Relaxed structures: Fm-3m Ba2MgWO6(100) on Pm-3m SrTiO3(100)

1 cell of Ba2MgWO6(100) on 2 of SrTiO3(100), with [01-1] along [011]; the film is strained by −3.4% and −3.4% in the plane and +3.3% along its normal. The learned potential PET-MAD placed the film on the substrate, for up to three pairs of terminations. DFT then relaxed up to 6 Å on each side of the interface, with the rest of the substrate held and the rest of the film rigid, and the same atoms of each slab alone.

The interface (10 Ba, 5 Mg, 60 O, 10 Sr, 10 Ti and 5 W atoms), relaxed in r2SCAN+rVV10:
100
Lattice="3.902 3.902 0 -3.902 3.902 0 0 0 51.84" pbc="T T F"
O 1.948 1.948 6.755
O 1.948 5.85 6.755
Sr -3.898 3.904 6.963
Sr 0.004 3.904 6.963
O -0.001 1.949 8.701
Ti -1.95 1.952 8.655
Ti 1.952 1.952 8.655
O -1.952 3.9 8.7
O 1.95 3.9 8.7
O -0.001 5.851 8.701
O 1.95 1.949 10.666
Sr -3.9 3.903 10.709
Sr 0.002 3.903 10.709
O 1.95 5.851 10.666
Ti -1.951 1.951 12.602
O 0 1.951 12.602
Ti 1.951 1.951 12.602
O -1.951 3.902 12.602
O 1.951 3.902 12.602
O 0 5.853 12.602
Sr 0 0 14.553
O -1.951 1.951 14.553
O 1.951 1.951 14.553
Sr 0 3.902 14.553
Ti -1.951 1.951 16.503
O 0 1.951 16.503
Ti 1.951 1.951 16.503
O -1.951 3.902 16.503
O 1.951 3.902 16.503
O 0 5.853 16.503
Sr 0 0 18.454
O -1.951 1.951 18.454
O 1.951 1.951 18.454
Sr 0 3.902 18.454
Ti -1.953 1.952 20.434
O 0.008 2.01 20.402
Ti 1.949 1.953 20.369
O -2.008 3.909 20.403
O 2.011 3.895 20.403
O -0.006 5.795 20.403
O -1.95 1.952 22.34
O 1.951 1.952 22.36
Sr -0.002 3.901 22.355
Sr 3.9 3.903 22.355
Ti 1.949 1.949 24.221
O 0.015 1.946 24.287
O -1.942 3.919 24.287
O 1.944 3.89 24.287
O -0.014 5.864 24.287
Ti 1.949 5.851 24.376
O -1.951 1.953 26.244
Ba -0.001 0.001 26.349
Ba -0.001 3.903 26.349
O 1.951 1.952 26.459
O 0.054 1.949 28.438
Mg -1.952 1.953 28.398
W 1.95 1.953 28.445
O 1.947 3.849 28.438
O -1.948 3.959 28.438
O -0.056 5.858 28.438
O 1.95 1.953 30.377
Ba 0 0.002 30.52
Ba -0.001 3.904 30.52
O -1.952 1.953 30.667
W -1.951 1.953 32.608
O -0.051 2.01 32.608
Mg 1.951 1.952 32.608
O -2.011 3.853 32.61
O 2.008 3.955 32.61
O 0.05 5.797 32.609
O -1.952 1.953 34.558
Ba -0.001 0 34.694
Ba -0.001 3.902 34.694
O 1.951 1.953 34.83
O 0.05 1.895 36.779
Mg -1.951 1.952 36.778
W 1.951 1.953 36.779
O 1.891 3.853 36.781
O -1.894 3.955 36.78
O -0.051 5.912 36.779
O 1.95 1.953 38.729
Ba -0.001 3.902 38.864
Ba 3.901 3.902 38.864
O -1.951 1.953 39.001
O -0.052 1.966 40.942
Mg 1.95 1.951 40.883
O -1.968 3.852 40.943
O 1.966 3.953 40.941
O 0.05 5.837 40.942
W -1.952 1.952 40.953
O 1.95 5.852 42.896
Ba 0 0 43.071
Ba 0.001 3.901 43.073
O -1.95 5.853 43.089
W -1.95 5.852 44.931
O 0.089 1.947 45.11
Mg -1.95 1.95 45.118
O 1.948 3.813 45.116
O -1.948 3.989 45.111
O -0.087 5.856 45.113

The strained slab of Fm-3m Ba2MgWO6(100) alone (10 Ba, 5 Mg, 30 O and 5 W atoms), relaxed in r2SCAN+rVV10:
50
Lattice="3.902 3.902 0 -3.902 3.902 0 0 0 32" pbc="T T F"
O -1.953 1.956 6.536
Ba 0 0.004 6.723
Ba 0 3.907 6.723
O 1.95 1.955 6.812
Mg -1.952 1.956 8.619
O 0.053 1.953 8.758
W 1.95 1.956 8.771
O 1.948 3.853 8.757
O -1.949 3.96 8.758
O -0.054 5.86 8.758
O 1.951 1.956 10.712
Ba 0 0.005 10.87
Ba 0 3.907 10.87
O -1.952 1.956 11.019
W -1.951 1.956 12.953
O -0.051 2.014 12.953
Mg 1.951 1.956 12.952
O -2.01 3.857 12.955
O 2.008 3.958 12.955
O 0.05 5.801 12.954
O -1.952 1.956 14.903
Ba -0.001 0.004 15.039
Ba 0 3.905 15.038
O 1.951 1.956 15.175
O 0.05 1.899 17.124
Mg -1.951 1.956 17.123
W 1.951 1.956 17.123
O 1.892 3.857 17.125
O -1.894 3.958 17.125
O -0.051 5.916 17.123
O 1.951 1.956 19.073
Ba 0 0.003 19.209
Ba -0.001 3.906 19.209
O -1.951 1.956 19.345
Mg 1.951 1.955 21.228
W -1.952 1.956 21.297
O -0.051 1.97 21.287
O -1.968 3.855 21.288
O 1.966 3.957 21.285
O 0.05 5.84 21.286
O -1.952 1.954 23.24
Ba 0.001 0.004 23.415
O 1.952 1.955 23.434
Ba 0.002 3.905 23.417
W 1.952 1.954 25.276
Mg -1.95 1.954 25.462
O 0.089 1.951 25.454
O 1.948 3.816 25.46
O -1.947 3.992 25.455
O -0.087 5.859 25.458

The interface (10 Ba, 5 Mg, 60 O, 10 Sr, 10 Ti and 5 W atoms), relaxed in r2SCAN+rVV10:
100
Lattice="3.902 3.902 0 -3.902 3.902 0 0 0 51.84" pbc="T T F"
O 0.046 1.98 6.717
O -1.913 3.937 6.711
O 1.989 3.937 6.711
O 0.046 5.881 6.717
Ti 1.89 1.905 6.804
Ti 1.89 5.806 6.804
Sr -0.035 3.886 8.545
Sr 3.867 3.886 8.545
O -1.932 1.957 8.645
O -1.932 5.859 8.645
Ti 1.908 1.948 10.613
O 0.022 1.952 10.595
O -1.923 3.902 10.596
O 1.979 3.902 10.596
Ti 1.908 5.85 10.613
O 0.022 5.854 10.595
Sr 0 0 12.534
O -1.951 1.951 12.534
O 1.951 1.951 12.534
Sr 0 3.902 12.534
Ti -1.951 1.951 14.486
O 0 1.951 14.486
Ti 1.951 1.951 14.486
O -1.951 3.902 14.486
O 1.951 3.902 14.486
O 0 5.853 14.486
Sr 0 0 16.436
O -1.951 1.951 16.436
O 1.951 1.951 16.436
Sr 0 3.902 16.436
Ti -1.951 1.951 18.387
O 0 1.951 18.387
Ti 1.951 1.951 18.387
O -1.951 3.902 18.387
O 1.951 3.902 18.387
O 0 5.853 18.387
Sr -0.003 0.004 20.327
O -1.948 1.95 20.339
Sr -0.003 3.906 20.326
O -1.95 5.851 20.326
Ti -1.959 1.959 22.235
O -0.012 1.849 22.294
Ti 1.941 1.958 22.343
O -1.848 3.883 22.291
O 1.856 3.915 22.293
O 0.019 5.949 22.29
Sr -0.005 3.907 24.222
Sr 3.897 3.904 24.222
O -1.945 5.85 24.186
O -1.952 1.951 24.29
W -1.952 1.952 26.244
O -0.057 1.97 26.22
Mg 1.95 1.952 26.209
O -1.969 3.846 26.222
O 1.968 3.959 26.221
O 0.056 5.836 26.223
O -1.95 1.952 28.176
Ba 0 0.002 28.308
Ba 0 3.903 28.309
O 1.95 1.952 28.455
O 0.05 1.947 30.397
Mg -1.951 1.952 30.403
W 1.951 1.952 30.397
O 1.946 3.853 30.397
O -1.946 3.954 30.397
O -0.05 5.859 30.396
O 1.951 1.953 32.346
Ba 0 0 32.481
Ba 0 3.903 32.481
O -1.95 1.953 32.617
W -1.95 1.953 34.566
O -0.05 2.011 34.566
Mg 1.952 1.953 34.565
O -2.01 3.854 34.568
O 2.009 3.955 34.568
O 0.051 5.797 34.566
O -1.951 1.953 36.516
Ba 0 0.001 36.651
Ba 0 3.902 36.651
O 1.952 1.953 36.788
O 0.051 1.895 38.737
Mg -1.95 1.953 38.736
W 1.952 1.953 38.736
O 1.892 3.854 38.738
O -1.893 3.955 38.738
O -0.05 5.913 38.736
O 1.951 1.952 40.663
Ba 0.001 0.002 40.82
Ba 0.001 3.904 40.82
O -1.951 1.953 40.976
W -1.951 1.952 42.916
O -0.054 1.972 42.934
O -1.973 3.849 42.935
O 1.973 3.957 42.933
O 0.054 5.831 42.934
Mg 1.95 1.952 43.078
O -1.951 1.951 44.876
Ba 0.001 0.002 44.968
Ba 0.002 3.902 44.968
O 1.947 1.95 45.159

The strained slab of Fm-3m Ba2MgWO6(100) alone (10 Ba, 5 Mg, 30 O and 5 W atoms), relaxed in r2SCAN+rVV10:
50
Lattice="3.902 3.902 0 -3.902 3.902 0 0 0 32" pbc="T T F"
O -0.088 1.953 6.534
Mg 1.952 1.954 6.519
O -1.95 3.816 6.532
O 1.951 3.994 6.533
O 0.089 5.856 6.535
W -1.95 1.954 6.72
Ba 0.001 0.003 8.58
O -1.95 1.955 8.558
Ba 0.001 3.905 8.581
O 1.951 1.954 8.755
O 0.05 1.952 10.708
W 1.951 1.954 10.701
O 1.949 3.855 10.707
O -1.948 3.955 10.709
O -0.049 5.859 10.708
Mg -1.951 1.954 10.774
O 1.951 1.955 12.653
Ba 0 0.002 12.789
Ba 0 3.905 12.789
O -1.95 1.955 12.925
W -1.95 1.955 14.874
O -0.05 2.013 14.874
Mg 1.952 1.955 14.873
O -2.01 3.856 14.876
O 2.009 3.958 14.876
O 0.051 5.799 14.874
O -1.951 1.955 16.824
Ba 0 0.003 16.959
Ba 0 3.904 16.959
O 1.952 1.955 17.096
O 0.051 1.897 19.045
Mg -1.95 1.955 19.044
W 1.952 1.955 19.044
O 1.892 3.856 19.046
O -1.893 3.957 19.046
O -0.05 5.915 19.044
O 1.951 1.954 20.971
Ba 0.001 0.004 21.128
Ba 0.001 3.905 21.128
O -1.951 1.955 21.284
W -1.951 1.954 23.224
O -0.054 1.974 23.242
O -1.973 3.851 23.244
O 1.973 3.959 23.241
O 0.054 5.833 23.242
Mg 1.95 1.954 23.386
O -1.951 1.953 25.184
Ba 0.001 0.004 25.276
Ba 0.002 3.904 25.276
O 1.947 1.952 25.467

The interface (10 Ba, 5 Mg, 60 O, 10 Sr, 10 Ti and 5 W atoms), relaxed in r2SCAN+rVV10:
100
Lattice="3.902 3.902 0 -3.902 3.902 0 0 0 51.84" pbc="T T F"
O 1.948 1.948 6.593
O 1.948 5.85 6.593
Sr -3.898 3.904 6.802
Sr 0.004 3.904 6.802
O -0.001 1.949 8.54
Ti -1.95 1.952 8.494
Ti 1.952 1.952 8.494
O -1.952 3.9 8.539
O 1.95 3.9 8.539
O -0.001 5.851 8.54
O 1.95 1.949 10.505
Sr -3.9 3.903 10.547
Sr 0.002 3.903 10.547
O 1.95 5.851 10.505
Ti -1.951 1.951 12.44
O 0 1.951 12.44
Ti 1.951 1.951 12.44
O -1.951 3.902 12.44
O 1.951 3.902 12.44
O 0 5.853 12.44
Sr 0 0 14.391
O -1.951 1.951 14.391
O 1.951 1.951 14.391
Sr 0 3.902 14.391
Ti -1.951 1.951 16.342
O 0 1.951 16.342
Ti 1.951 1.951 16.342
O -1.951 3.902 16.342
O 1.951 3.902 16.342
O 0 5.853 16.342
Sr 0 0 18.293
O -1.951 1.951 18.293
O 1.951 1.951 18.293
Sr 0 3.902 18.293
O -1.871 3.915 20.221
O 1.882 3.914 20.222
Ti -1.953 5.815 20.233
Ti 1.935 5.816 20.234
O 0.004 5.941 20.218
O 0.005 1.889 20.286
Sr -0.003 3.846 22.205
O -1.887 5.884 22.185
O 1.891 5.886 22.184
Sr -0.004 7.737 22.206
O -1.943 3.948 23.943
O 1.94 3.948 23.942
Ti -2.003 5.713 24.092
Ti 2.002 5.713 24.094
O -0.001 1.985 24.2
O -0.001 5.919 24.349
O -2 2.04 26.126
O 1.999 2.041 26.127
Mg -0.001 2.093 26.347
W -0.001 5.977 26.37
O 0 0.026 26.516
O -0.001 4.11 26.546
O -0.001 5.982 28.296
Ba -1.95 4.026 28.412
Ba 1.949 4.026 28.412
O -0.001 2.068 28.558
O 0.004 0.174 30.527
O -1.902 2.067 30.486
W -0.001 2.072 30.504
O 1.901 2.078 30.487
O -0.006 3.972 30.521
Mg -0.001 5.976 30.515
O -0.001 2.074 32.453
Ba -1.952 4.024 32.588
Ba 1.95 4.023 32.588
O 0 5.976 32.724
O -0.06 0.073 34.675
O 2.001 2.017 34.673
O -2.002 2.132 34.673
Mg 0 2.074 34.672
O 0.057 4.077 34.675
W 0 5.976 34.673
O -0.001 5.976 36.623
Ba -1.952 4.023 36.758
Ba 1.95 4.024 36.758
O -0.001 2.074 36.895
O 0.057 0.174 38.845
O -1.901 2.017 38.844
W 0 2.074 38.843
O 1.9 2.132 38.843
O -0.06 3.975 38.845
Mg 0 5.976 38.843
O -0.001 2.073 40.77
Ba -1.951 4.024 40.927
Ba 1.951 4.025 40.927
O -0.001 5.976 41.083
O -0.023 0.068 43.043
O -2.006 2.093 43.041
O 2.004 2.05 43.041
O 0.021 4.078 43.04
W -0.001 5.975 43.023
Mg -0.002 2.073 43.185
O -0.001 5.974 44.983
Ba -1.95 4.023 45.075
Ba 1.951 4.025 45.075
O -0.005 2.071 45.266
